Relaxed structures: F-43m GaP(110) on R-3m RbYS2(10-11)

6 cells of GaP(110) on 4 of RbYS2(10-11), with [1-10] along [01-1-1]; the film is strained by +3.7% and −4.0% in the plane and +0.8% along its normal. The learned potential PET-MAD placed the film on the substrate, for up to three pairs of terminations. DFT then relaxed up to 6 Å on each side of the interface, with the rest of the substrate held and the rest of the film rigid, and the same atoms of each slab alone.

The interface (60 Ga, 60 P, 24 Rb, 48 S and 24 Y atoms), relaxed in r2SCAN+rVV10:
216
Lattice="-2.0237 7.7058 0 -14.1662 -7.7058 0 0 0 56" pbc="T T F"
Rb -12.167 -2.863 7.285
Rb -6.096 4.843 7.285
S -14.136 -0.58 8.288
S -10.15 -0.635 8.323
S -6.041 -0.58 8.288
S -2.055 -0.635 8.323
Y -14.179 -7.014 9.386
Y -8.108 0.692 9.386
Y -12.132 0.751 9.431
Y -4.037 0.751 9.431
S -12.16 -5.168 10.106
S -6.089 2.538 10.106
S -10.101 2.47 10.171
S -2.006 2.47 10.171
Rb -14.219 -2.726 10.824
Rb -10.064 -2.742 10.847
Rb -6.124 -2.726 10.824
Rb -3.993 4.963 10.847
S -12.154 -0.227 11.878
S -8.082 -0.224 11.866
S -4.059 -0.227 11.878
S -2.011 7.482 11.866
Y -12.144 -6.214 12.718
Y -10.115 1.47 12.729
Y -6.073 1.492 12.718
Y -2.02 1.47 12.729
S -14.166 -4.608 13.65
S -10.119 -4.608 13.65
S -8.095 3.098 13.65
S -4.048 3.098 13.65
Rb -12.143 -2.126 14.451
Rb -8.095 -2.126 14.451
Rb -4.048 -2.126 14.451
Rb -2.024 5.58 14.451
S -14.166 0.356 15.253
S -10.119 0.356 15.253
S -6.071 0.356 15.253
S -2.024 0.356 15.253
Y -14.166 -5.713 16.184
Y -12.143 1.993 16.184
Y -8.095 1.993 16.184
Y -4.048 1.993 16.184
S -12.143 -4.077 17.115
S -8.095 -4.077 17.115
S -6.071 3.629 17.115
S -2.024 3.629 17.115
Rb -14.166 -1.595 17.916
Rb -10.119 -1.595 17.916
Rb -6.071 -1.595 17.916
Rb -4.048 6.111 17.916
S -14.166 -6.818 18.717
S -12.143 0.888 18.717
S -8.095 0.888 18.717
S -4.048 0.888 18.717
Y -12.143 -5.182 19.648
Y -10.119 2.524 19.648
Y -6.071 2.524 19.648
Y -2.024 2.524 19.648
S -14.166 -3.545 20.579
S -10.119 -3.545 20.579
S -8.095 4.161 20.579
S -4.048 4.161 20.579
Rb -12.143 -1.063 21.381
Rb -8.095 -1.063 21.381
Rb -4.048 -1.063 21.381
Rb -2.024 6.643 21.381
S -12.143 -6.287 22.182
S -10.119 1.419 22.182
S -6.071 1.419 22.182
S -2.024 1.419 22.182
Y -14.164 -4.664 23.111
Y -10.114 -4.671 23.109
Y -8.096 3.046 23.106
Y -4.048 3.031 23.103
S -12.13 -2.959 24.007
S -8.102 -2.964 23.983
S -6.061 4.74 23.955
S -2.027 4.731 23.976
Rb -14.237 -0.484 24.974
Rb -10.034 -0.481 25.034
Rb -1.976 -0.474 24.969
Rb -6.116 -0.449 24.983
S -14.174 -5.689 25.661
S -12.12 1.982 25.676
S -8.105 2.04 25.666
S -4.036 1.979 25.704
Y -12.147 -3.988 26.448
Y -6.084 3.773 26.416
Y -8.046 -3.899 26.464
Y -2.029 3.785 26.451
S -6.018 -2.522 27.499
S -4.076 5.117 27.505
S -14.16 -2.658 27.594
S -10.118 -2.692 27.645
Rb -12.268 -0.203 28.167
Rb -3.869 -0.117 28.385
P -6.404 -0.658 30.818
P -1.293 0.638 30.812
P -12.406 1.913 30.845
P -7.424 3.148 30.802
P -2.355 4.441 30.792
P -11.447 -1.912 30.881
Ga -9.839 -3.55 31.292
Ga -1.782 6.635 31.345
Ga -4.851 -2.356 31.37
Ga -0.752 2.855 31.387
Ga -10.858 0.259 31.5
Ga -5.869 1.534 31.473
Ga -11.539 -6.075 32.903
Ga -12.553 -2.197 32.937
Ga -7.469 -0.94 32.92
Ga -2.424 0.338 32.887
Ga -8.493 2.926 32.911
Ga -3.429 4.201 32.889
P -13.282 -4.459 32.985
P -8.239 -3.184 32.96
P -14.332 -0.618 32.97
P -9.214 0.674 33.042
P -4.178 1.95 32.995
P -5.211 5.791 32.954
Ga -14.592 -4.793 34.931
Ga -9.527 -3.508 34.923
Ga -4.459 -2.222 34.929
P -11.288 -1.906 34.916
Ga -15.61 -0.938 34.935
P -6.219 -0.625 34.909
P -1.178 0.661 34.892
Ga -5.481 1.628 34.941
P -12.304 1.947 34.896
P -7.236 3.238 34.903
P -2.187 4.516 34.897
Ga -10.551 0.343 34.957
Ga -11.544 -6.074 36.86
P -13.294 -4.469 36.86
P -8.235 -3.185 36.86
Ga -12.556 -2.221 36.86
Ga -7.497 -0.937 36.86
P -14.306 -0.617 36.86
Ga -2.438 0.347 36.86
P -9.247 0.668 36.86
P -4.187 1.952 36.86
Ga -8.509 2.916 36.86
Ga -3.45 4.2 36.86
P -5.199 5.805 36.86
Ga -14.58 -4.79 38.797
Ga -9.521 -3.506 38.797
Ga -4.461 -2.221 38.797
P -11.27 -1.901 38.796
Ga -15.592 -0.937 38.797
P -6.211 -0.616 38.796
Ga -10.533 0.347 38.797
P -1.151 0.668 38.796
Ga -5.473 1.631 38.797
P -12.282 1.952 38.796
P -7.223 3.236 38.796
P -2.163 4.521 38.796
Ga -11.544 -6.074 40.733
P -13.294 -4.469 40.733
P -8.235 -3.185 40.733
Ga -12.556 -2.221 40.733
Ga -7.497 -0.937 40.733
P -14.306 -0.617 40.733
Ga -2.438 0.347 40.733
P -9.247 0.668 40.733
P -4.187 1.952 40.733
Ga -8.509 2.916 40.733
Ga -3.45 4.2 40.733
P -5.199 5.805 40.733
Ga -14.58 -4.79 42.669
Ga -9.521 -3.506 42.669
Ga -4.461 -2.221 42.669
P -11.27 -1.901 42.669
Ga -15.592 -0.937 42.669
P -6.211 -0.616 42.669
Ga -10.533 0.347 42.669
P -1.151 0.668 42.669
Ga -5.473 1.631 42.669
P -12.282 1.952 42.669
P -7.223 3.236 42.669
P -2.163 4.521 42.669
Ga -11.558 -6.079 44.585
P -13.317 -4.477 44.623
P -8.258 -3.193 44.623
Ga -12.57 -2.226 44.585
Ga -7.51 -0.942 44.585
P -14.329 -0.624 44.623
Ga -2.451 0.342 44.585
P -9.27 0.66 44.623
P -4.211 1.944 44.623
Ga -8.522 2.911 44.585
Ga -3.463 4.195 44.585
P -5.222 5.797 44.623
P -11.275 -1.909 46.532
P -6.215 -0.625 46.532
P -1.156 0.659 46.532
P -12.286 1.944 46.532
P -7.227 3.228 46.532
P -2.168 4.512 46.532
Ga -14.577 -4.797 46.616
Ga -9.517 -3.513 46.616
Ga -4.458 -2.229 46.616
Ga -15.589 -0.944 46.616
Ga -10.529 0.34 46.616
Ga -5.47 1.624 46.616
Ga -11.908 -6.173 48.117
Ga -12.92 -2.321 48.117
Ga -7.861 -1.036 48.117
Ga -2.801 0.248 48.117
Ga -8.873 2.817 48.117
Ga -3.813 4.101 48.117
P -13.47 -4.524 48.696
P -8.411 -3.24 48.696
P -14.482 -0.671 48.696
P -9.422 0.613 48.696
P -4.363 1.898 48.696
P -5.375 5.751 48.696

The strained slab of F-43m GaP(110) alone (60 Ga and 60 P atoms), relaxed in r2SCAN+rVV10:
120
Lattice="-2.0237 7.7058 0 -14.1662 -7.7058 0 0 0 32" pbc="T T F"
P -11.436 -1.949 7.07
P -6.375 -0.666 7.068
P -1.316 0.618 7.069
P -12.446 1.903 7.071
P -7.388 3.187 7.069
P -2.329 4.472 7.069
Ga -9.874 -3.599 7.649
Ga -4.814 -2.315 7.649
Ga -10.885 0.253 7.649
Ga -5.826 1.538 7.649
Ga -0.767 2.822 7.648
Ga -1.778 6.675 7.649
Ga -12.543 -2.224 9.149
Ga -7.482 -0.939 9.149
Ga -2.425 0.345 9.148
Ga -8.495 2.914 9.15
Ga -3.435 4.198 9.149
Ga -11.53 -6.075 9.15
P -13.287 -4.473 9.234
P -8.228 -3.189 9.234
P -14.299 -0.619 9.235
P -9.24 0.664 9.236
P -4.181 1.949 9.234
P -5.193 5.8 9.235
P -11.283 -1.904 11.142
P -6.222 -0.62 11.142
P -1.165 0.665 11.142
P -12.293 1.95 11.143
P -7.235 3.233 11.143
P -2.176 4.518 11.142
Ga -14.583 -4.79 11.18
Ga -9.524 -3.504 11.181
Ga -4.465 -2.222 11.181
Ga -15.596 -0.938 11.181
Ga -10.535 0.347 11.181
Ga -5.476 1.633 11.181
Ga -11.534 -6.069 13.096
P -13.283 -4.464 13.096
P -8.224 -3.18 13.096
Ga -12.546 -2.217 13.096
Ga -7.486 -0.932 13.096
P -14.295 -0.612 13.096
Ga -2.427 0.352 13.096
P -9.236 0.673 13.096
P -4.176 1.957 13.096
Ga -8.498 2.921 13.096
Ga -3.439 4.205 13.096
P -5.188 5.81 13.096
Ga -14.569 -4.785 15.033
Ga -9.51 -3.501 15.033
Ga -4.451 -2.217 15.033
P -11.259 -1.896 15.032
Ga -15.581 -0.932 15.033
P -6.2 -0.612 15.032
Ga -10.522 0.352 15.033
P -1.141 0.673 15.032
Ga -5.462 1.636 15.033
P -12.271 1.957 15.032
P -7.212 3.241 15.032
P -2.153 4.525 15.032
Ga -11.534 -6.069 16.969
P -13.283 -4.464 16.969
P -8.224 -3.18 16.969
Ga -12.546 -2.217 16.969
Ga -7.486 -0.932 16.969
P -14.295 -0.612 16.969
Ga -2.427 0.352 16.969
P -9.236 0.673 16.969
P -4.176 1.957 16.969
Ga -8.498 2.921 16.969
Ga -3.439 4.205 16.969
P -5.188 5.81 16.969
Ga -14.569 -4.785 18.905
Ga -9.51 -3.501 18.905
Ga -4.451 -2.217 18.905
P -11.259 -1.896 18.905
Ga -15.581 -0.932 18.905
P -6.2 -0.612 18.905
Ga -10.522 0.352 18.905
P -1.141 0.673 18.905
Ga -5.462 1.636 18.905
P -12.271 1.957 18.905
P -7.212 3.241 18.905
P -2.153 4.525 18.905
Ga -11.547 -6.074 20.821
Ga -12.559 -2.221 20.821
Ga -7.5 -0.937 20.821
Ga -2.44 0.347 20.821
Ga -8.511 2.916 20.821
Ga -3.452 4.2 20.821
P -13.307 -4.472 20.86
P -8.247 -3.188 20.86
P -14.319 -0.619 20.86
P -9.259 0.665 20.86
P -4.2 1.949 20.86
P -5.212 5.802 20.86
P -11.264 -1.904 22.768
P -6.204 -0.62 22.768
P -1.145 0.664 22.768
P -12.276 1.948 22.768
P -7.216 3.233 22.768
P -2.157 4.517 22.768
Ga -14.566 -4.792 22.852
Ga -9.506 -3.508 22.852
Ga -4.447 -2.224 22.852
Ga -15.578 -0.939 22.852
Ga -10.518 0.345 22.852
Ga -5.459 1.629 22.852
Ga -11.897 -6.168 24.353
Ga -12.909 -2.316 24.353
Ga -7.85 -1.031 24.353
Ga -2.791 0.253 24.353
Ga -8.862 2.821 24.353
Ga -3.802 4.106 24.353
P -13.459 -4.519 24.932
P -8.4 -3.235 24.932
P -14.471 -0.666 24.932
P -9.412 0.618 24.932
P -4.352 1.902 24.932
P -5.364 5.755 24.932
